Relaxed structures from a DFT study of Os on Co's site at the basal ⟨a⟩ edge dislocation in Co (P63/mmc)

They can include metastable forms and reference structures, such as a clean host or a free molecule. Learned potentials proposed many of the starting structures, and made any amorphous part.

The defect in the dipole's cell (Co743Os, net moment 1233 μB), relaxed in RPBE with the first 502 atoms held:
744
Lattice="39.1538 0 0 0.0682 24.4975 2.1788 0 0 8.7151" pbc="T T T"
Co 9.427 5.296 0.511
Co 12.111 5.293 0.528
Co 4.012 5.225 0.642
Co 6.728 5.303 0.561
Co 14.832 5.261 0.603
Co 38.115 0.956 0.746
Co 1.569 1.085 0.725
Co 4.181 1.202 0.7
Co 14.694 1.227 0.691
Co 6.795 1.272 0.68
Co 9.428 1.291 0.673
Co 12.07 1.279 0.676
Co 25.227 4.828 0.71
Co 27.77 4.785 0.712
Co 30.311 4.782 0.713
Co 32.853 4.818 0.712
Co 22.678 4.904 0.705
Co 35.397 4.888 0.71
Co 20.113 5.01 0.694
Co 37.952 4.985 0.704
Co 1.378 5.101 0.686
Co 17.511 5.135 0.667
Co 35.516 0.841 0.763
Co 5.88 9.446 0.857
Co 10.704 9.447 0.927
Co 8.297 9.457 0.914
Co 13.114 9.45 0.887
Co 8.098 3.301 1.234
Co 10.758 3.294 1.22
Co 2.815 3.167 1.345
Co 16.056 3.208 1.316
Co 5.452 3.277 1.287
Co 13.414 3.287 1.257
Co 31.605 2.765 1.446
Co 34.178 2.823 1.438
Co 36.756 2.914 1.421
Co 0.197 3.033 1.391
Co 18.688 3.068 1.37
Co 26.546 6.84 1.409
Co 29.05 6.818 1.407
Co 31.555 6.834 1.409
Co 24.046 6.899 1.417
Co 34.058 6.886 1.416
Co 21.556 6.989 1.432
Co 36.555 6.968 1.428
Co 39.034 7.077 1.449
Co 31.516 10.929 1.363
Co 33.972 10.98 1.388
Co 36.426 11.074 1.426
Co 36.335 15.195 1.408
Co 19.091 7.109 1.463
Co 2.326 7.209 1.496
Co 16.668 7.256 1.538
Co 38.873 11.199 1.466
Co 2.159 11.333 1.507
Co 16.831 11.371 1.524
Co 38.774 15.333 1.453
Co 2.073 15.455 1.482
Co 4.541 15.55 1.504
Co 7.018 15.61 1.521
Co 9.498 15.634 1.53
Co 11.977 15.621 1.527
Co 14.454 15.571 1.511
Co 4.726 7.351 1.606
Co 4.603 11.448 1.552
Co 7.053 11.51 1.598
Co 9.497 11.519 1.625
Co 11.937 11.513 1.614
Co 14.385 11.471 1.573
Co 7.105 7.394 1.748
Co 14.284 7.38 1.679
Co 9.499 7.357 1.81
Co 11.901 7.366 1.789
Co 8.084 5.301 2.708
Co 10.768 5.293 2.689
Co 13.466 5.29 2.739
Co 2.685 5.163 2.847
Co 16.184 5.202 2.819
Co 5.364 5.279 2.782
Co 24.104 8.946 2.848
Co 26.58 8.887 2.831
Co 29.059 8.865 2.824
Co 31.539 8.88 2.83
Co 34.017 8.931 2.846
Co 33.962 13.03 2.791
Co 36.408 13.135 2.837
Co 36.248 17.255 2.838
Co 36.815 0.895 2.934
Co 0.264 1.021 2.915
Co 2.875 1.147 2.892
Co 5.487 1.244 2.867
Co 16.001 1.18 2.883
Co 8.109 1.286 2.854
Co 10.75 1.288 2.852
Co 13.384 1.26 2.861
Co 26.499 4.802 2.89
Co 29.041 4.779 2.891
Co 31.582 4.795 2.891
Co 34.124 4.849 2.89
Co 23.953 4.862 2.887
Co 36.673 4.933 2.886
Co 0.084 5.042 2.875
Co 21.398 4.954 2.88
Co 18.818 5.07 2.862
Co 21.639 9.041 2.872
Co 36.488 9.019 2.867
Co 38.945 9.135 2.894
Co 19.189 9.169 2.905
Co 2.234 9.27 2.934
Co 38.848 13.268 2.879
Co 2.138 13.397 2.919
Co 38.682 17.392 2.898
Co 2 17.507 2.923
Co 4.494 17.596 2.936
Co 14.507 17.618 2.94
Co 6.996 17.656 2.944
Co 9.501 17.681 2.947
Co 12.005 17.668 2.946
Co 1.774 21.559 2.94
Co 4.356 21.657 2.92
Co 6.929 21.723 2.91
Co 12.077 21.736 2.91
Co 14.652 21.68 2.919
Co 9.502 21.751 2.907
Co 34.22 0.796 2.95
Co 16.754 9.315 2.956
Co 4.665 9.403 2.997
Co 14.325 9.43 3.032
Co 4.591 13.5 2.958
Co 14.402 13.522 2.971
Co 7.047 13.562 2.987
Co 9.499 13.581 2.998
Co 11.949 13.57 2.994
Co 35.703 21.3 3.024
Co 38.328 21.434 2.974
Co 9.501 9.449 3.107
Co 7.091 9.462 3.068
Co 11.908 9.45 3.091
Co 6.774 3.299 3.437
Co 9.428 3.297 3.399
Co 12.088 3.293 3.412
Co 1.503 3.099 3.549
Co 17.375 3.14 3.523
Co 4.133 3.23 3.496
Co 14.736 3.26 3.465
Co 32.892 2.789 3.622
Co 35.466 2.864 3.609
Co 38.051 2.971 3.586
Co 27.798 6.824 3.586
Co 30.302 6.821 3.586
Co 22.799 6.94 3.602
Co 25.295 6.865 3.591
Co 32.807 6.855 3.591
Co 35.308 6.923 3.6
Co 20.319 7.046 3.622
Co 37.798 7.02 3.615
Co 1.109 7.141 3.646
Co 32.744 10.949 3.552
Co 35.2 11.022 3.585
Co 37.65 11.134 3.625
Co 35.12 15.127 3.555
Co 37.553 15.265 3.612
Co 0.845 15.397 3.647
Co 3.142 19.59 3.646
Co 5.689 19.667 3.643
Co 8.231 19.712 3.642
Co 10.772 19.718 3.642
Co 13.314 19.685 3.644
Co 36.955 23.383 3.635
Co 0.411 23.512 3.613
Co 3.012 23.633 3.595
Co 5.606 23.722 3.579
Co 13.402 23.739 3.573
Co 15.998 23.662 3.589
Co 8.2 23.768 3.565
Co 10.802 23.773 3.561
Co 17.873 7.18 3.671
Co 3.531 7.281 3.721
Co 0.939 11.266 3.665
Co 18.051 11.304 3.68
Co 3.38 11.396 3.708
Co 15.61 11.429 3.727
Co 3.305 15.506 3.672
Co 5.779 15.585 3.692
Co 8.258 15.627 3.706
Co 10.738 15.632 3.709
Co 13.216 15.601 3.699
Co 37.147 19.369 3.677
Co 0.583 19.487 3.654
Co 34.343 23.275 3.661
Co 15.473 7.331 3.782
Co 5.828 11.487 3.755
Co 8.277 11.519 3.794
Co 10.717 11.517 3.803
Co 13.16 11.499 3.775
Co 5.916 7.396 3.861
Co 13.095 7.382 3.925
Co 8.299 7.373 3.97
Co 10.701 7.354 3.988
Co 6.728 5.302 4.919
Co 9.427 5.296 4.868
Co 12.111 5.294 4.886
Co 14.694 1.227 5.049
Co 6.795 1.272 5.037
Co 9.428 1.291 5.031
Co 12.07 1.279 5.034
Co 1.378 5.101 5.043
Co 17.511 5.135 5.024
Co 4.011 5.226 4.999
Co 14.831 5.261 4.96
Co 25.342 8.911 5.017
Co 27.82 8.871 5.004
Co 30.299 8.868 5.004
Co 32.779 8.901 5.016
Co 22.87 8.989 5.038
Co 35.254 8.971 5.035
Co 35.186 13.076 4.993
Co 37.628 13.2 5.037
Co 35.048 17.182 4.961
Co 35.516 0.841 5.121
Co 38.115 0.956 5.104
Co 1.569 1.085 5.083
Co 4.181 1.202 5.058
Co 25.227 4.828 5.067
Co 27.77 4.785 5.07
Co 30.311 4.782 5.07
Co 32.853 4.818 5.07
Co 22.678 4.904 5.063
Co 35.397 4.888 5.068
Co 20.113 5.01 5.052
Co 37.952 4.985 5.061
Co 20.412 9.102 5.065
Co 37.719 9.074 5.058
Co 1.014 9.201 5.09
Co 17.97 9.241 5.106
Co 3.45 9.34 5.14
Co 0.915 13.334 5.078
Co 3.363 13.453 5.117
Co 15.628 13.481 5.131
Co 37.459 17.326 5.054
Co 0.76 17.452 5.092
Co 3.245 17.555 5.109
Co 5.744 17.63 5.119
Co 13.257 17.647 5.123
Co 8.248 17.673 5.125
Co 10.753 17.679 5.126
Co 0.477 21.499 5.134
Co 3.067 21.612 5.108
Co 5.642 21.695 5.093
Co 8.215 21.742 5.087
Co 10.789 21.749 5.087
Co 13.364 21.713 5.092
Co 5.88 9.446 5.214
Co 15.539 9.382 5.171
Co 13.114 9.45 5.245
Co 5.819 13.536 5.153
Co 8.274 13.576 5.174
Co 10.724 13.579 5.176
Co 13.175 13.552 5.164
Co 37.018 21.367 5.176
Co 10.704 9.447 5.285
Co 8.297 9.457 5.272
Co 5.452 3.278 5.645
Co 8.099 3.301 5.591
Co 10.759 3.294 5.577
Co 13.414 3.287 5.615
Co 0.197 3.033 5.748
Co 18.688 3.068 5.727
Co 2.815 3.167 5.703
Co 16.056 3.208 5.674
Co 31.516 10.929 5.72
Co 33.972 10.98 5.746
Co 6.902 23.75 5.75
Co 9.5 23.775 5.739
Co 12.103 23.761 5.744
Co 31.605 2.765 5.803
Co 34.178 2.823 5.795
Co 36.756 2.914 5.778
Co 26.546 6.84 5.767
Co 29.05 6.818 5.765
Co 31.555 6.834 5.767
Co 24.046 6.899 5.774
Co 34.058 6.886 5.774
Co 21.556 6.989 5.789
Co 36.555 6.968 5.786
Co 19.091 7.109 5.82
Co 39.034 7.077 5.806
Co 36.426 11.074 5.784
Co 38.873 11.199 5.823
Co 36.335 15.195 5.766
Co 38.774 15.333 5.81
Co 2.073 15.455 5.839
Co 38.447 19.429 5.842
Co 1.865 19.542 5.828
Co 4.416 19.633 5.823
Co 6.96 19.694 5.821
Co 9.501 19.72 5.82
Co 12.043 19.706 5.822
Co 14.587 19.655 5.824
Co 35.649 23.324 5.827
Co 38.261 23.447 5.803
Co 1.712 23.575 5.783
Co 4.309 23.683 5.766
Co 14.7 23.706 5.76
Co 2.326 7.209 5.854
Co 16.668 7.256 5.895
Co 2.159 11.333 5.865
Co 4.603 11.448 5.91
Co 16.831 11.371 5.882
Co 14.385 11.471 5.93
Co 4.541 15.55 5.861
Co 7.018 15.61 5.879
Co 9.498 15.634 5.888
Co 11.977 15.621 5.884
Co 14.454 15.571 5.869
Co 35.831 19.305 5.878
Co 4.726 7.352 5.964
Co 14.284 7.38 6.036
Co 7.053 11.51 5.956
Co 9.497 11.519 5.982
Co 11.937 11.513 5.972
Co 7.105 7.393 6.106
Co 11.901 7.366 6.147
Co 9.498 7.357 6.167
Co 10.768 5.293 7.047
Co 5.364 5.28 7.14
Co 8.084 5.301 7.065
Co 13.467 5.29 7.097
Co 33.962 13.03 7.148
Co 2.875 1.147 7.249
Co 5.487 1.244 7.225
Co 16.001 1.18 7.24
Co 8.109 1.286 7.211
Co 10.75 1.288 7.21
Co 13.385 1.26 7.218
Co 26.499 4.802 7.247
Co 29.041 4.779 7.249
Co 31.582 4.795 7.249
Co 34.124 4.849 7.248
Co 23.953 4.862 7.244
Co 36.673 4.933 7.244
Co 0.084 5.042 7.233
Co 21.398 4.954 7.237
Co 18.818 5.07 7.22
Co 2.685 5.163 7.205
Co 16.184 5.202 7.176
Co 24.104 8.946 7.205
Co 26.58 8.887 7.188
Co 29.059 8.865 7.181
Co 31.539 8.88 7.188
Co 34.017 8.931 7.204
Co 21.639 9.041 7.229
Co 36.488 9.019 7.225
Co 36.408 13.135 7.194
Co 38.848 13.268 7.237
Co 36.248 17.255 7.195
Co 34.22 0.796 7.308
Co 36.815 0.895 7.292
Co 0.264 1.021 7.273
Co 38.945 9.135 7.252
Co 19.189 9.169 7.262
Co 2.234 9.27 7.291
Co 16.754 9.314 7.314
Co 2.138 13.397 7.276
Co 4.591 13.5 7.315
Co 14.402 13.522 7.328
Co 7.047 13.562 7.345
Co 38.682 17.392 7.256
Co 2 17.507 7.28
Co 4.494 17.596 7.293
Co 14.507 17.618 7.297
Co 6.996 17.656 7.302
Co 9.501 17.681 7.305
Co 12.005 17.668 7.304
Co 38.328 21.434 7.332
Co 1.774 21.558 7.298
Co 4.356 21.658 7.278
Co 6.929 21.723 7.268
Co 12.077 21.736 7.267
Co 14.652 21.68 7.276
Co 9.502 21.751 7.265
Co 4.665 9.403 7.354
Co 14.325 9.43 7.389
Co 7.091 9.461 7.426
Co 11.908 9.45 7.449
Co 9.499 13.581 7.356
Co 11.949 13.57 7.351
Co 35.703 21.3 7.382
Co 9.501 9.449 7.464
Co 6.773 3.299 7.794
Co 9.428 3.296 7.756
Co 12.088 3.293 7.769
Co 14.736 3.26 7.823
Co 38.051 2.971 7.944
Co 1.503 3.099 7.906
Co 17.375 3.14 7.881
Co 4.133 3.23 7.853
Co 27.798 6.824 7.944
Co 30.302 6.821 7.944
Co 25.295 6.865 7.948
Co 32.807 6.855 7.948
Co 32.744 10.949 7.909
Co 35.2 11.022 7.943
Co 35.12 15.127 7.912
Co 5.605 23.722 7.937
Co 13.402 23.739 7.93
Co 15.998 23.662 7.947
Co 8.2 23.768 7.922
Co 10.802 23.773 7.919
Co 32.892 2.789 7.979
Co 35.466 2.864 7.967
Co 22.799 6.94 7.959
Co 35.308 6.923 7.958
Co 20.319 7.046 7.98
Co 37.798 7.02 7.973
Co 1.109 7.141 8.003
Co 17.873 7.18 8.028
Co 37.65 11.134 7.982
Co 0.939 11.266 8.022
Co 18.051 11.304 8.037
Co 37.553 15.265 7.969
Co 0.845 15.397 8.005
Co 3.305 15.506 8.03
Co 5.779 15.585 8.049
Co 37.147 19.368 8.035
Co 0.583 19.487 8.012
Co 3.142 19.59 8.003
Co 5.689 19.667 8
Co 8.231 19.712 7.999
Co 10.772 19.718 8
Co 13.314 19.685 8.001
Co 34.343 23.275 8.018
Co 36.955 23.383 7.993
Co 0.411 23.512 7.971
Co 3.012 23.633 7.953
Co 3.531 7.281 8.078
Co 15.473 7.33 8.139
Co 3.38 11.396 8.066
Co 15.61 11.429 8.085
Co 5.828 11.487 8.112
Co 13.16 11.5 8.132
Co 8.258 15.627 8.063
Co 10.738 15.632 8.067
Co 13.216 15.601 8.056
Co 5.916 7.397 8.218
Co 8.276 11.519 8.152
Co 10.717 11.517 8.16
Co 8.298 7.372 8.327
Co 10.701 7.354 8.346
Co 13.095 7.382 8.282
Co 35.186 13.076 9.35
Co 35.048 17.182 9.318
Co 25.342 8.911 9.374
Co 27.82 8.871 9.362
Co 30.299 8.868 9.361
Co 32.779 8.901 9.373
Co 22.87 8.989 9.395
Co 35.254 8.971 9.392
Co 20.412 9.102 9.423
Co 37.719 9.074 9.416
Co 1.014 9.201 9.448
Co 37.628 13.2 9.395
Co 0.915 13.334 9.435
Co 37.459 17.326 9.411
Co 0.76 17.452 9.449
Co 5.642 21.695 9.45
Co 8.215 21.742 9.444
Co 10.789 21.749 9.444
Co 13.364 21.713 9.449
Co 17.97 9.241 9.464
Co 3.45 9.34 9.498
Co 15.539 9.382 9.529
Co 3.363 13.453 9.475
Co 5.819 13.536 9.511
Co 15.628 13.481 9.489
Co 8.274 13.576 9.531
Co 10.724 13.579 9.534
Co 13.175 13.551 9.521
Co 3.245 17.555 9.466
Co 5.744 17.63 9.477
Co 13.257 17.647 9.48
Co 8.248 17.673 9.482
Co 10.753 17.679 9.484
Co 37.018 21.367 9.533
Co 0.477 21.499 9.492
Co 3.066 21.612 9.465
Co 1.712 23.575 10.14
Co 4.309 23.683 10.124
Co 6.902 23.75 10.108
Co 14.7 23.706 10.117
Co 9.5 23.776 10.097
Co 12.103 23.761 10.102
Co 35.831 19.305 10.236
Co 38.447 19.429 10.2
Co 1.865 19.542 10.185
Co 4.416 19.632 10.18
Co 6.96 19.694 10.178
Co 9.501 19.72 10.178
Co 12.043 19.706 10.179
Co 14.587 19.655 10.181
Co 35.649 23.324 10.184
Co 38.261 23.447 10.16
Co 19.922 0.989 0.741
Co 17.308 1.122 0.717
Co 27.726 0.734 0.792
Co 30.328 0.728 0.792
Co 25.125 0.777 0.777
Co 32.924 0.762 0.779
Co 22.527 0.866 0.761
Co 24.245 15.071 1.342
Co 29.032 2.749 1.447
Co 23.881 2.84 1.431
Co 26.456 2.774 1.443
Co 21.294 2.94 1.408
Co 26.616 10.934 1.365
Co 29.066 10.917 1.357
Co 24.161 10.993 1.392
Co 21.71 11.097 1.435
Co 21.82 15.226 1.415
Co 19.27 11.234 1.479
Co 19.38 15.366 1.46
Co 16.924 15.485 1.489
Co 29.079 17.146 2.544
Co 26.68 17.12 2.586
Co 31.478 17.117 2.581
Co 29.071 12.98 2.728
Co 31.512 12.983 2.747
Co 24.295 17.078 2.741
Co 33.857 17.12 2.709
Co 24.179 13.039 2.797
Co 26.63 12.982 2.75
Co 21.734 13.158 2.84
Co 21.91 17.287 2.85
Co 23.828 0.816 2.948
Co 21.226 0.924 2.929
Co 18.616 1.056 2.908
Co 19.297 13.301 2.888
Co 16.854 13.429 2.932
Co 19.474 17.423 2.903
Co 17.001 17.534 2.927
Co 17.231 21.589 2.936
Co 26.424 0.749 2.965
Co 29.027 0.725 2.972
Co 31.627 0.74 2.965
Co 22.455 21.328 3.024
Co 19.828 21.467 2.968
Co 25.101 21.24 3.099
Co 27.757 21.211 3.129
Co 30.416 21.201 3.127
Co 33.065 21.208 3.082
Co 30.279 15.047 3.432
Co 27.873 15.05 3.433
Co 27.842 10.921 3.537
Co 30.291 10.92 3.537
Co 25.462 15.042 3.487
Co 32.692 15.042 3.481
Co 25.169 2.802 3.617
Co 27.744 2.756 3.624
Co 30.319 2.752 3.626
Co 22.589 2.885 3.6
Co 19.994 3.002 3.57
Co 22.934 11.04 3.592
Co 25.388 10.958 3.554
Co 20.489 11.164 3.636
Co 23.023 15.133 3.567
Co 20.598 15.297 3.619
Co 15.86 19.615 3.647
Co 21.207 23.413 3.628
Co 18.598 23.547 3.607
Co 18.153 15.429 3.655
Co 15.691 15.532 3.68
Co 34.49 19.244 3.732
Co 20.999 19.399 3.676
Co 18.416 19.518 3.655
Co 26.452 23.235 3.675
Co 29.09 23.21 3.681
Co 31.727 23.22 3.677
Co 23.823 23.3 3.656
Co 26.402 19.206 3.831
Co 29.083 19.205 3.844
Co 31.769 19.197 3.81
Co 23.643 19.251 3.751
Co 27.879 17.14 4.729
Co 30.283 17.136 4.73
Co 25.494 17.104 4.826
Co 32.669 17.101 4.814
Co 27.852 12.979 4.912
Co 30.291 12.979 4.912
Co 32.737 12.999 4.946
Co 25.404 13.003 4.952
Co 22.956 13.091 5
Co 20.517 13.23 5.044
Co 23.108 17.196 4.977
Co 27.726 0.733 5.149
Co 30.328 0.727 5.149
Co 25.126 0.776 5.135
Co 32.924 0.762 5.137
Co 22.526 0.866 5.117
Co 19.921 0.989 5.097
Co 17.308 1.122 5.074
Co 18.077 13.368 5.089
Co 20.698 17.357 5.063
Co 18.241 17.482 5.097
Co 15.755 17.579 5.113
Co 18.525 21.532 5.129
Co 15.94 21.639 5.104
Co 34.385 21.243 5.231
Co 23.772 21.259 5.232
Co 21.134 21.399 5.171
Co 26.428 21.209 5.293
Co 29.087 21.205 5.314
Co 31.744 21.199 5.287
Co 26.67 15.035 5.631
Co 31.483 15.039 5.631
Co 29.075 15.052 5.605
Co 26.616 10.933 5.721
Co 29.066 10.918 5.714
Co 24.162 10.992 5.75
Co 24.246 15.085 5.701
Co 33.905 15.072 5.695
Co 29.032 2.75 5.804
Co 23.88 2.839 5.789
Co 26.457 2.774 5.8
Co 21.294 2.941 5.765
Co 21.71 11.098 5.793
Co 19.269 11.234 5.836
Co 21.815 15.219 5.776
Co 19.377 15.364 5.818
Co 16.923 15.484 5.847
Co 19.701 19.461 5.842
Co 17.135 19.57 5.829
Co 33.037 23.24 5.85
Co 25.134 23.252 5.842
Co 22.518 23.352 5.818
Co 19.902 23.481 5.796
Co 17.296 23.609 5.777
Co 25.025 19.219 5.947
Co 22.303 19.332 5.87
Co 27.768 23.216 5.858
Co 30.411 23.211 5.859
Co 27.75 19.203 6.013
Co 30.424 19.201 6.015
Co 33.13 19.204 5.953
Co 26.689 17.107 6.938
Co 29.084 17.146 6.899
Co 31.48 17.116 6.939
Co 26.634 12.98 7.105
Co 29.073 12.98 7.085
Co 31.513 12.983 7.104
Co 24.309 17.14 7.076
Co 33.858 17.12 7.067
Co 24.175 13.039 7.153
Co 21.735 13.16 7.201
Co 19.298 13.301 7.246
Co 21.915 17.285 7.208
Co 26.424 0.75 7.321
Co 29.028 0.727 7.329
Co 31.627 0.74 7.323
Co 23.826 0.816 7.304
Co 21.224 0.927 7.286
Co 18.615 1.057 7.266
Co 16.854 13.429 7.289
Co 19.476 17.423 7.262
Co 17.001 17.534 7.285
Co 19.825 21.469 7.326
Co 17.231 21.589 7.294
Co 25.101 21.225 7.438
Co 33.066 21.208 7.44
Co 22.446 21.335 7.372
Co 27.755 21.203 7.484
Co 30.417 21.203 7.485
Co 25.459 15.025 7.83
Co 27.872 15.044 7.793
Co 30.279 15.046 7.79
Co 32.692 15.042 7.838
Co 19.994 3.003 7.928
Co 27.842 10.92 7.895
Co 30.291 10.92 7.894
Co 22.934 11.039 7.949
Co 25.389 10.957 7.912
Co 23.034 15.153 7.921
Co 25.169 2.802 7.975
Co 27.744 2.756 7.982
Co 30.319 2.753 7.984
Co 22.589 2.886 7.958
Co 20.489 11.164 7.993
Co 20.6 15.296 7.978
Co 18.153 15.428 8.012
Co 15.691 15.532 8.037
Co 23.629 19.278 8.05
Co 20.999 19.401 8.033
Co 18.416 19.518 8.013
Co 15.86 19.615 8.005
Co 26.449 23.232 8.029
Co 29.087 23.209 8.039
Co 31.727 23.22 8.035
Co 23.827 23.3 8.008
Co 21.209 23.416 7.986
Co 18.598 23.548 7.964
Co 26.406 19.188 8.14
Co 34.491 19.244 8.089
Co 29.085 19.208 8.202
Co 31.769 19.197 8.17
Co 27.89 17.14 9.089
Co 30.287 17.136 9.088
Co 25.515 17.034 9.162
Co 32.671 17.1 9.172
Co 25.406 13.002 9.307
Co 27.853 12.977 9.27
Co 30.292 12.979 9.269
Co 32.737 12.998 9.303
Co 23.129 17.221 9.334
Co 22.954 13.093 9.354
Co 20.517 13.232 9.402
Co 18.077 13.369 9.447
Co 20.706 17.358 9.418
Co 18.244 17.483 9.454
Co 15.756 17.579 9.471
Co 21.135 21.404 9.527
Co 18.526 21.532 9.487
Co 15.94 21.639 9.462
Co 26.439 21.227 9.635
Co 31.742 21.198 9.646
Co 34.384 21.242 9.589
Co 23.756 21.29 9.574
Co 29.086 21.209 9.668
Co 26.673 15.034 9.996
Co 29.078 15.05 9.963
Co 31.485 15.039 9.988
Co 33.905 15.071 10.053
Co 17.296 23.609 10.134
Co 22.305 19.341 10.232
Co 19.703 19.461 10.199
Co 17.135 19.57 10.186
Co 27.77 23.222 10.217
Co 30.41 23.212 10.217
Co 33.037 23.24 10.207
Co 25.136 23.255 10.205
Co 22.514 23.359 10.18
Co 19.902 23.483 10.153
Os 25.002 19.209 10.291
Co 33.131 19.204 10.31
Co 27.744 19.209 10.371
Co 30.418 19.202 10.373
